Relaxed structures: P6/mmm YB2(10-11) on Ccce AuSn4(010)

8 cells of YB2(10-11) on 3 of AuSn4(010), with [1-210] along [100]; the film is strained by +1.8% and −0.9% in the plane and −0.1% along its normal. The learned potential PET-MAD placed the film on the substrate, for up to three pairs of terminations. DFT then relaxed up to 6 Å on each side of the interface, with the rest of the substrate held and the rest of the film rigid, and the same atoms of each slab alone.

The interface (12 Au, 96 B, 48 Sn and 48 Y atoms), relaxed in r2SCAN+rVV10:
204
Lattice="0 6.5326 0 -19.5471 0 0 0 0 38.4" pbc="T T F"
Au -13.034 6.525 7.316
Au -6.519 6.525 7.316
Au -0.003 6.525 7.316
Sn -14.892 1.823 7.701
Sn -8.376 1.823 7.701
Sn -1.86 1.823 7.701
Sn -17.693 4.697 7.696
Sn -11.178 4.697 7.696
Sn -4.662 4.697 7.696
Sn -17.74 1.851 7.757
Sn -11.224 1.851 7.757
Sn -4.708 1.851 7.757
Sn -14.849 4.671 7.761
Sn -8.334 4.671 7.761
Sn -1.818 4.671 7.761
Sn -18.471 1.083 10.562
Sn -11.956 1.083 10.562
Sn -5.44 1.083 10.562
Sn -15.213 2.194 10.592
Sn -8.697 2.194 10.592
Sn -2.182 2.194 10.592
Sn -17.367 4.349 10.593
Sn -10.851 4.349 10.593
Sn -4.335 4.349 10.593
Sn -14.104 5.458 10.563
Sn -7.588 5.458 10.563
Sn -1.073 5.458 10.563
Au -16.289 0 12.116
Au -9.774 0 12.116
Au -3.258 0 12.116
Au -13.031 3.266 12.116
Au -6.516 3.266 12.116
Au 0 3.266 12.116
Sn -0.906 0.887 13.444
Sn -12.11 5.605 13.435
Sn -2.268 4.218 13.509
Sn -10.848 2.255 13.622
Sn -5.532 5.479 13.604
Sn -7.594 1.193 13.719
Sn -4.443 2.095 13.799
Sn -15.112 4.446 13.825
Sn -8.678 4.467 13.787
Sn -18.257 5.233 13.798
Sn -14.28 1.155 13.886
Sn -17.469 2.009 13.881
Sn -1.615 2.015 16.014
Au -16.774 3.845 16.113
Sn -11.803 4.498 16.069
Sn -1.867 5.481 16.101
Sn -10.975 1.096 16.337
Sn -5.792 4.666 16.384
Sn -7.562 2.047 16.575
Sn -8.656 5.673 16.858
Sn -13.905 0.415 17.045
Sn -4.389 0.794 17.147
Sn -18.501 1.892 17.082
Sn -14.277 3.448 17.113
Sn -18.683 5.491 17.124
Au -3.491 3.533 17.296
Au -9.895 3.323 17.639
Y -16.795 3.67 19.336
Y -7.007 3.665 19.323
Y -11.91 5.291 19.319
Y -16.758 0.393 19.397
B -14.14 0.38 19.385
Y -6.931 0.384 19.37
B -4.291 0.4 19.421
B -18.966 2.041 19.423
Y -11.952 2.016 19.395
B -9.237 2.036 19.398
Y -2.052 2.008 19.413
B -14.147 3.662 19.412
B -4.325 3.663 19.378
B -18.981 5.299 19.43
B -9.181 5.332 19.355
Y -2.095 5.304 19.373
B -9.755 0.401 19.934
B -19.502 0.398 20.023
B -14.66 2.025 20.029
B -4.843 2.041 20.021
B -19.502 3.663 20.008
B -9.74 3.68 19.983
B -14.657 5.291 20.017
B -4.843 5.294 19.998
B -10.923 0.394 21.411
B -1.137 0.397 21.443
B -15.812 2.029 21.438
B -6.028 2.036 21.429
B -10.934 3.67 21.416
B -1.139 3.666 21.431
B -15.808 5.291 21.438
B -6.021 5.292 21.427
Y -13.592 0.392 21.833
Y -3.816 0.402 21.839
Y -8.689 2.026 21.816
Y -13.594 3.662 21.832
Y -3.802 3.668 21.841
Y -8.699 5.299 21.814
Y -18.465 2.031 21.853
Y -18.465 5.297 21.851
B -16.363 0.396 22.178
B -6.579 0.397 22.169
B -11.467 2.03 22.154
B -1.693 2.03 22.179
B -16.357 3.663 22.18
B -6.58 3.666 22.161
B -11.462 5.298 22.157
B -1.69 5.299 22.175
B -17.504 0.396 23.733
B -7.734 0.394 23.725
B -12.615 2.029 23.723
B -2.841 2.031 23.729
B -17.501 3.663 23.729
B -7.736 3.664 23.718
B -12.616 5.298 23.724
B -2.84 5.299 23.727
Y -10.455 0.397 24.093
Y -0.681 0.397 24.093
Y -15.341 2.031 24.093
Y -5.568 2.031 24.093
Y -10.455 3.664 24.093
Y -0.681 3.664 24.093
Y -15.341 5.297 24.093
Y -5.568 5.297 24.093
B -13.184 0.397 24.471
B -3.41 0.397 24.471
B -18.071 2.03 24.471
B -8.297 2.03 24.471
B -13.184 3.663 24.471
B -3.41 3.663 24.471
B -18.071 5.297 24.471
B -8.297 5.297 24.471
B -14.339 0.397 26.01
B -4.565 0.397 26.01
B -19.226 2.03 26.01
B -9.452 2.03 26.01
B -14.339 3.663 26.01
B -4.565 3.663 26.01
B -19.226 5.296 26.01
B -9.452 5.296 26.01
Y -17.069 0.397 26.386
Y -7.295 0.397 26.386
Y -12.182 2.031 26.386
Y -2.409 2.031 26.386
Y -17.069 3.664 26.386
Y -7.295 3.664 26.386
Y -12.182 5.297 26.386
Y -2.409 5.297 26.386
B -10.028 0.398 26.752
B -0.255 0.398 26.752
B -14.915 2.031 26.752
B -5.141 2.031 26.752
B -10.028 3.664 26.752
B -0.255 3.664 26.752
B -14.915 5.297 26.752
B -5.141 5.297 26.752
B -11.179 0.398 28.343
B -1.405 0.398 28.343
B -16.065 2.031 28.343
B -6.292 2.031 28.343
B -11.179 3.664 28.343
B -1.405 3.664 28.343
B -16.065 5.297 28.343
B -6.292 5.297 28.343
Y -13.928 0.397 28.627
Y -4.155 0.397 28.627
Y -18.815 2.031 28.627
Y -9.041 2.031 28.627
Y -13.928 3.664 28.627
Y -4.155 3.664 28.627
Y -18.815 5.297 28.627
Y -9.041 5.297 28.627
B -16.597 0.398 29.051
B -6.824 0.398 29.051
B -11.711 2.031 29.051
B -1.937 2.031 29.051
B -16.597 3.664 29.051
B -6.824 3.664 29.051
B -11.711 5.297 29.051
B -1.937 5.297 29.051
B -17.885 0.398 30.634
B -8.112 0.398 30.634
B -12.998 2.031 30.634
B -3.225 2.031 30.634
B -17.885 3.665 30.634
B -8.112 3.665 30.634
B -12.998 5.298 30.634
B -3.225 5.298 30.634
B -13.538 0.397 31.07
Y -10.837 0.402 31.096
B -3.764 0.397 31.07
Y -1.063 0.402 31.096
B -18.424 2.03 31.07
Y -15.724 2.035 31.096
B -8.651 2.03 31.07
Y -5.95 2.035 31.096
B -13.538 3.663 31.07
Y -10.837 3.668 31.096
B -3.764 3.663 31.07
Y -1.063 3.668 31.096
B -18.424 5.296 31.07
Y -15.724 5.302 31.096
B -8.651 5.296 31.07
Y -5.95 5.302 31.096

The strained slab of P6/mmm YB2(10-11) alone (96 B and 48 Y atoms), relaxed in r2SCAN+rVV10:
144
Lattice="0 6.5326 0 -19.5471 0 0 0 0 25.6" pbc="T T F"
Y -16.775 0.409 6.99
B -14.09 0.409 7.002
Y -7.001 0.409 6.991
B -4.317 0.409 7.002
B -18.977 2.042 7.002
Y -11.888 2.042 6.991
B -9.204 2.042 7.002
Y -2.114 2.042 6.991
Y -16.775 3.675 6.99
B -14.09 3.675 7.002
Y -7.001 3.675 6.991
B -4.317 3.675 7.002
B -18.977 5.309 7.002
Y -11.888 5.308 6.991
B -9.204 5.309 7.002
Y -2.114 5.308 6.991
B -19.517 0.409 7.469
B -9.743 0.409 7.469
B -14.63 2.042 7.469
B -4.856 2.042 7.469
B -19.517 3.675 7.469
B -9.743 3.675 7.469
B -14.63 5.309 7.469
B -4.856 5.309 7.469
B -10.986 0.409 8.99
B -1.213 0.409 8.99
B -15.873 2.042 8.99
B -6.1 2.042 8.99
B -10.987 3.675 8.99
B -1.213 3.675 8.99
B -15.873 5.308 8.99
B -6.1 5.308 8.99
Y -13.63 0.409 9.412
Y -3.857 0.409 9.412
Y -18.517 2.042 9.412
Y -8.743 2.042 9.412
Y -13.63 3.675 9.412
Y -3.857 3.675 9.412
Y -18.517 5.308 9.412
Y -8.743 5.308 9.412
B -16.394 0.409 9.724
B -6.621 0.409 9.724
B -11.507 2.042 9.724
B -1.734 2.042 9.724
B -16.394 3.675 9.724
B -6.621 3.675 9.724
B -11.507 5.308 9.724
B -1.734 5.308 9.724
B -17.529 0.409 11.284
B -7.756 0.409 11.284
B -12.642 2.042 11.284
B -2.869 2.042 11.284
B -17.529 3.675 11.284
B -7.756 3.675 11.284
B -12.642 5.308 11.284
B -2.869 5.308 11.284
Y -10.474 0.409 11.651
Y -0.7 0.409 11.651
Y -15.361 2.042 11.651
Y -5.587 2.042 11.651
Y -10.474 3.675 11.651
Y -0.7 3.675 11.651
Y -15.361 5.309 11.651
Y -5.587 5.309 11.651
B -13.203 0.409 12.029
B -3.43 0.409 12.029
B -18.09 2.042 12.029
B -8.316 2.042 12.029
B -13.203 3.675 12.029
B -3.43 3.675 12.029
B -18.09 5.308 12.029
B -8.316 5.308 12.029
B -14.358 0.408 13.568
B -4.585 0.408 13.568
B -19.245 2.041 13.568
B -9.471 2.041 13.568
B -14.358 3.675 13.568
B -4.585 3.675 13.568
B -19.245 5.308 13.568
B -9.471 5.308 13.568
Y -17.088 0.409 13.944
Y -7.314 0.409 13.944
Y -12.201 2.042 13.944
Y -2.428 2.042 13.944
Y -17.088 3.675 13.944
Y -7.314 3.675 13.944
Y -12.201 5.309 13.944
Y -2.428 5.309 13.944
B -10.047 0.409 14.311
B -0.274 0.409 14.311
B -14.934 2.043 14.311
B -5.161 2.043 14.311
B -10.047 3.676 14.311
B -0.274 3.676 14.311
B -14.934 5.309 14.311
B -5.161 5.309 14.311
B -11.198 0.409 15.901
B -1.424 0.409 15.901
B -16.085 2.042 15.901
B -6.311 2.042 15.901
B -11.198 3.676 15.901
B -1.424 3.676 15.901
B -16.085 5.309 15.901
B -6.311 5.309 15.901
Y -13.947 0.409 16.185
Y -4.174 0.409 16.185
Y -18.834 2.042 16.185
Y -9.061 2.042 16.185
Y -13.947 3.675 16.185
Y -4.174 3.675 16.185
Y -18.834 5.309 16.185
Y -9.061 5.309 16.185
B -16.617 0.409 16.609
B -6.843 0.409 16.609
B -11.73 2.042 16.609
B -1.956 2.042 16.609
B -16.617 3.676 16.609
B -6.843 3.676 16.609
B -11.73 5.309 16.609
B -1.956 5.309 16.609
B -17.904 0.41 18.192
B -8.131 0.41 18.192
B -13.018 2.043 18.192
B -3.244 2.043 18.192
B -17.904 3.676 18.192
B -8.131 3.676 18.192
B -13.018 5.31 18.192
B -3.244 5.31 18.192
B -13.557 0.408 18.628
B -3.783 0.408 18.628
B -18.444 2.041 18.628
B -8.67 2.041 18.628
B -13.557 3.675 18.628
B -3.783 3.675 18.628
B -18.444 5.308 18.628
B -8.67 5.308 18.628
Y -10.856 0.414 18.654
Y -1.083 0.414 18.654
Y -15.743 2.047 18.654
Y -5.969 2.047 18.654
Y -10.856 3.68 18.654
Y -1.083 3.68 18.654
Y -15.743 5.313 18.654
Y -5.969 5.313 18.654
